Relaxed structures: amorphous Co88Hf12

A learned potential made each cell by melting and quenching, and DFT then relaxed it at 0 K.

A cell of the glass, with its volume free (Co88Hf12), relaxed in r2SCAN:
100
Lattice="10.6294 0 0 0 10.6294 0 0 0 10.6294" pbc="T T T"
Co 4.868 1.051 0.118
Co 3.304 5.413 0.13
Co 9.482 2.235 0.271
Co 2.439 7.799 0.392
Co 4.205 3.312 0.511
Hf 1.457 3.52 0.734
Co 10.536 7.925 0.654
Co 1.432 9.889 0.842
Co 6.712 2.517 0.907
Co 8.257 9.206 0.946
Co 2.705 1.28 0.952
Co 8.215 4.352 1.138
Co 10.262 5.361 1.326
Co 8.411 6.931 1.415
Co 6.297 10.565 1.498
Co 0.393 1.211 1.608
Co 6.277 8.066 1.619
Hf 3.955 9.46 1.725
Co 1.743 6.163 1.823
Co 8.47 0.927 1.875
Co 4.27 6.646 1.994
Co 5.46 4.177 2.254
Co 9.744 3.117 2.504
Co 3.174 4.523 2.583
Co 3.95 2.114 2.695
Co 1.764 8.368 2.699
Co 6.65 6.079 2.804
Hf 10.123 9.645 2.793
Co 6.195 1.642 3.019
Co 10.492 7.029 3.042
Co 2.14 0.253 3.118
Co 1.679 2.553 3.215
Co 8.877 5.406 3.289
Co 7.409 3.663 3.39
Co 7.337 9.938 3.438
Co 0.681 4.651 3.504
Co 4.899 10.443 3.822
Co 10.465 1.301 3.949
Co 8.365 7.841 3.897
Co 5.259 7.968 3.891
Co 8.262 1.632 4.095
Co 4.639 5.639 4.165
Co 5.189 3.219 4.521
Hf 2.174 6.602 4.578
Co 2.936 9.249 4.601
Co 9.505 3.657 4.835
Co 2.892 3.866 4.781
Co 3.416 1.408 4.956
Co 9.933 6.127 5.235
Co 0.157 8.34 5.179
Co 8.99 10.12 5.158
Co 1.06 10.471 5.265
Hf 7.083 6.076 5.479
Co 6.761 8.857 5.496
Co 1.117 2.264 5.609
Hf 6.336 0.833 5.67
Co 7.188 3.359 5.731
Co 0.897 4.603 6.141
Co 4.507 7.328 6.075
Co 9.386 1.636 6.228
Co 4.591 9.636 6.181
Co 4.885 4.772 6.287
Co 8.738 8.038 6.561
Co 2.245 8.469 6.776
Co 2.916 5.749 6.857
Co 2.883 3.299 6.976
Co 4.999 2.541 7.077
Hf 2.747 0.496 7.335
Co 7.972 10.361 7.303
Hf 9.185 4.26 7.353
Hf 0.31 6.86 7.612
Hf 10.463 10.059 7.573
Co 7.345 2.091 7.715
Co 6.429 8.712 7.833
Co 0.806 2.562 7.865
Co 6.572 4.468 7.872
Co 7.791 6.544 8.089
Co 5.315 6.557 8.132
Co 5.241 0.43 8.325
Co 4.043 8.751 8.304
Co 9.482 1.721 8.656
Co 1.77 4.523 8.686
Co 4.202 4.478 8.695
Co 2.829 6.84 8.825
Co 9.131 8.426 9.135
Co 3.182 2.28 9.225
Co 1.358 8.836 9.224
Co 5.689 2.691 9.324
Co 7.913 3.413 9.602
Co 1.085 1.059 9.676
Co 10.275 4.074 9.66
Hf 7.551 0.396 9.78
Co 9.048 6.027 9.93
Co 3.194 10.29 9.854
Co 7.081 7.755 9.985
Co 0.918 6.152 10.114
Co 5.558 9.461 10.134
Co 4.622 7.433 10.364
Hf 6.176 5.371 10.53
Co 10.001 10.326 10.493

A cell of the glass, with its volume free (Co88Hf12), relaxed in r2SCAN:
100
Lattice="10.6367 0 0 0 10.6367 0 0 0 10.6367" pbc="T T T"
Co 2.772 4.653 0.036
Co 8.254 2.992 0.232
Co 6.76 9.595 0.223
Hf 0.018 4.586 0.348
Hf 6.021 1.527 0.404
Co 3.405 6.878 0.565
Co 8.67 0.535 0.906
Co 1.117 7.523 1.188
Co 4.522 9.672 1.26
Co 3.253 0.96 1.522
Co 7.944 6.871 1.487
Co 1.552 2.928 1.626
Co 5.678 7.631 1.673
Co 1.988 9.509 1.673
Co 0.623 0.698 1.809
Co 3.949 3.351 1.828
Co 8.312 4.593 1.93
Hf 9.46 8.885 2.036
Co 9.734 2.601 2.136
Co 1.875 5.572 2.157
Co 10.097 6.269 2.225
Co 4.268 5.576 2.319
Co 6.078 3.586 2.392
Co 7.053 10.216 2.364
Co 7.582 1.937 2.68
Co 3.367 7.84 2.707
Co 5.249 1.029 2.858
Co 6.586 5.858 3.018
Co 9.416 0.525 3.31
Co 3.173 10.181 3.505
Co 5.282 9.304 3.551
Co 10.225 4.384 3.73
Co 7.295 8.084 3.751
Co 0.577 2.069 3.879
Co 0.922 10.273 3.937
Hf 3.096 2.085 3.992
Co 1.921 4.25 3.997
Hf 0.931 7.603 4.036
Co 7.713 4.233 4.216
Co 5.068 7.132 4.189
Co 8.919 6.447 4.294
Co 2.914 6.237 4.528
Co 6.19 2.268 4.614
Hf 4.9 4.482 4.688
Co 9.486 9.036 4.696
Co 8.949 2.453 4.753
Hf 7.473 10.609 4.98
Co 4.81 0.398 5.116
Co 3.189 8.838 5.446
Co 10.188 0.636 5.622
Co 0.65 5.462 5.629
Co 6.79 6.028 5.69
Co 2.201 0.512 5.904
Co 5.564 8.7 5.912
Co 7.715 8.054 6.134
Co 9.151 4.648 6.23
Co 0.676 9.321 6.249
Co 4.204 2.477 6.422
Hf 0.844 2.968 6.369
Co 6.999 3.575 6.403
Co 4.426 6.622 6.372
Co 9.93 7.296 6.363
Co 2.963 4.702 6.454
Co 6.457 1.369 6.902
Co 8.722 1.993 7.003
Co 9.01 9.725 7.129
Co 4.357 0.057 7.234
Hf 1.927 7.16 7.155
Co 5.359 4.703 7.522
Co 7.732 5.299 7.948
Co 4.155 8.453 7.881
Co 6.067 6.95 7.998
Co 2.249 9.814 7.961
Co 2.75 1.482 8.135
Hf 0.062 0.617 8.279
Co 1.444 4.767 8.336
Co 10.12 5.864 8.283
Co 8.514 7.559 8.276
Hf 6.552 9.672 8.26
Co 3.519 3.758 8.506
Co 0.102 8.467 8.509
Co 5.13 2.056 8.653
Co 9.653 3.391 8.656
Co 7.152 3.188 8.819
Co 3.763 6.177 8.841
Co 8.162 1.032 9.204
Co 1.383 2.818 9.46
Co 4.227 10.499 9.649
Co 8.824 9.42 9.732
Co 1.38 6.606 9.761
Co 2.546 8.678 9.944
Co 4.967 8.096 10.012
Co 8.333 5.295 10.128
Co 7.148 7.376 10.084
Co 1.944 0.558 10.276
Co 3.54 2.369 10.385
Co 9.769 7.213 10.409
Hf 5.615 4.935 10.514
Co 10.349 1.776 10.581
Co 0.286 9.619 10.582

A cell of the glass, with its volume free (Co88Hf12), relaxed in r2SCAN:
100
Lattice="10.6544 0 0 0 10.6544 0 0 0 10.6544" pbc="T T T"
Co 10.247 0.071 0.026
Co 0.596 2.289 0.041
Co 5.505 9.636 0.128
Co 9.306 8.364 0.193
Co 8.842 1.942 0.508
Co 2.204 6.822 0.451
Co 1.876 0.266 0.821
Co 3.814 4.938 0.84
Co 3.211 8.813 0.905
Co 7.195 3.593 1.059
Co 10.47 6.293 1.158
Co 5.216 7.313 1.208
Co 4.148 0.498 1.296
Co 0.636 8.98 1.397
Co 10.092 3.919 1.523
Co 4.899 2.876 1.558
Co 2.013 3.087 1.658
Co 7.751 6.367 1.68
Co 7.193 8.718 1.835
Co 9.059 10.305 1.94
Hf 6.683 0.7 2.091
Co 0.107 1.336 2.194
Co 1.597 5.248 2.271
Co 5.789 5.25 2.414
Co 9.351 7.861 2.538
Co 3.499 6.758 2.618
Co 4.881 9.313 2.633
Co 2.7 1.452 2.947
Co 8.596 2.299 2.875
Co 1.251 7.505 3.046
Co 2.473 9.667 3.013
Co 8.235 4.512 3.098
Co 6.35 3.104 3.404
Co 10.193 5.721 3.41
Hf 3.649 4.162 3.597
Co 5.813 7.394 3.571
Co 10.575 9.582 3.552
Co 4.745 1.285 3.823
Hf 0.459 3.298 4.022
Co 7.913 6.589 4.099
Co 1.085 0.667 4.293
Hf 7.849 9.317 4.399
Co 9.349 0.975 4.522
Co 3.641 8.02 4.544
Co 6.181 5.147 4.763
Co 1.749 6.055 4.818
Co 5.259 9.738 4.842
Co 6.99 1.218 4.926
Co 9.955 7.594 4.852
Co 1.477 8.72 5.136
Co 2.906 2.237 5.336
Co 3.006 10.446 5.362
Co 5.313 3.084 5.487
Hf 8.16 3.611 5.641
Co 10.352 5.303 5.785
Co 10.204 9.878 5.909
Co 3.968 5.135 6.02
Co 4.823 0.961 6.195
Co 1.919 4.052 6.309
Hf 5.664 7.324 6.313
Co 8.152 6.574 6.376
Hf 0.713 1.376 6.635
Co 2.876 7.163 6.605
Co 6.582 10.284 6.793
Co 8.607 1.002 6.891
Co 8.363 8.894 6.9
Co 6.064 4.583 7.163
Hf 0.149 7.569 7.209
Co 4.173 9.308 7.239
Co 10.185 3.531 7.277
Co 6.452 2.058 7.434
Co 1.789 9.562 7.412
Co 4.081 2.947 7.516
Co 3.067 0.898 7.659
Co 9.242 5.504 8.017
Co 1.127 5.339 8.084
Co 10.088 10.004 8.289
Co 6.288 8.728 8.436
Co 1.544 3.068 8.54
Co 6.729 6.199 8.587
Co 5.194 0.447 8.688
Hf 3.734 5.304 8.69
Co 9.872 1.722 8.85
Co 2.481 7.601 8.782
Co 8.593 7.669 8.762
Hf 7.9 3.43 8.99
Co 1.337 0.614 9.146
Co 5.418 3.57 9.448
Co 3.327 9.929 9.525
Co 0.15 6.751 9.649
Co 4.624 7.637 9.626
Hf 7.817 10.471 9.604
Co 10.214 4.166 9.764
Co 1.021 9 9.793
Hf 3.337 2.222 10.122
Co 8.555 5.786 10.309
Co 6.168 1.654 10.436
Co 6.996 7.747 10.42
Co 1.644 4.623 10.486
Co 6.043 5.421 10.644

A cell of the glass, with its volume free (Co88Hf12), relaxed in r2SCAN:
100
Lattice="10.6487 0 0 0 10.6487 0 0 0 10.6487" pbc="T T T"
Hf 5.478 0.793 0.035
Co 7.968 2.121 0.141
Co 6.361 6.459 0.167
Co 4.459 8.722 0.248
Co 10.087 3.135 0.329
Co 2.922 1.735 0.372
Co 2.189 3.798 0.531
Co 6.281 3.604 0.849
Co 7.893 10.41 0.848
Hf 1.843 8.576 0.946
Co 1.016 5.686 1.103
Co 0.98 0.722 1.201
Co 4.483 4.946 1.289
Co 10.039 9.688 1.67
Co 9.439 5.326 1.771
Co 3.46 10.643 1.754
Co 9.305 1.374 1.882
Co 4.338 2.632 1.981
Co 5.803 9.742 1.975
Hf 7.872 7.956 2.117
Co 8.258 3.392 2.196
Co 6.967 5.416 2.239
Co 5.176 7.147 2.207
Co 6.745 1.357 2.34
Co 0.506 3.227 2.303
Co 10.588 7.441 2.274
Co 2.796 6.484 2.618
Co 2.324 1.763 2.892
Co 2.609 4.148 2.865
Co 3.627 8.692 2.879
Co 1.471 9.911 3.17
Co 8.138 10.343 3.323
Co 6.043 3.337 3.39
Co 4.68 5.194 3.527
Co 0.77 5.491 3.506
Co 4.716 0.824 3.593
Co 9.704 4.035 3.93
Hf 10.482 1.135 4.004
Co 9.157 6.459 4.006
Co 9.975 8.862 4.013
Co 1.44 7.681 4.224
Co 8.094 2.083 4.264
Co 6.592 6.545 4.306
Hf 5.698 9.008 4.412
Co 3.852 2.886 4.633
Co 7.596 4.496 4.655
Co 1.157 3.214 4.819
Co 4.079 7.085 4.878
Co 2.223 0.953 5.025
Co 3.007 9.388 4.984
Co 8.016 8.367 5.091
Co 6.911 0.335 5.301
Co 6.167 2.551 5.572
Co 5.365 4.872 5.643
Hf 2.626 5.083 5.587
Co 0.757 9.815 5.683
Co 9.113 10.361 5.733
Co 10.6 5.639 5.83
Co 9.478 3.391 6.074
Hf 4.397 0.571 6.242
Co 8.346 6.369 6.281
Co 2.096 7.719 6.423
Co 0.289 1.524 6.603
Co 6.057 6.922 6.633
Co 8.282 1.561 6.833
Co 2.525 2.455 6.803
Co 4.26 8.535 6.844
Co 4.668 3.406 7.299
Co 0.687 3.875 7.324
Hf 10.224 8.045 7.275
Hf 7.337 4.228 7.401
Hf 7.111 9.284 7.423
Co 3.928 6.192 7.498
Co 2.158 10.326 7.496
Co 6.155 1.31 7.698
Co 9.831 0.006 7.959
Co 1.431 6.135 7.965
Co 9.588 5.417 8.137
Co 2.767 4.181 8.519
Co 9.307 2.709 8.632
Co 7.584 6.761 8.645
Co 3.846 1.602 8.663
Co 2.6 8.284 8.734
Co 4.761 9.905 8.65
Co 5.271 7.611 8.854
Co 5.495 5.165 9.047
Co 7.766 0.48 9.122
Hf 1.167 1.872 9.133
Co 6.432 2.843 9.272
Co 0.697 9.682 9.514
Co 0.539 4.684 9.646
Co 9.057 8.964 9.712
Co 0.457 7.24 9.824
Co 2.881 10.397 9.954
Co 4.308 3.41 10.091
Co 8.15 4.601 10.17
Hf 3.241 6.205 10.203
Co 9.799 0.628 10.317
Co 6.772 8.779 10.255
Co 8.985 6.751 10.582
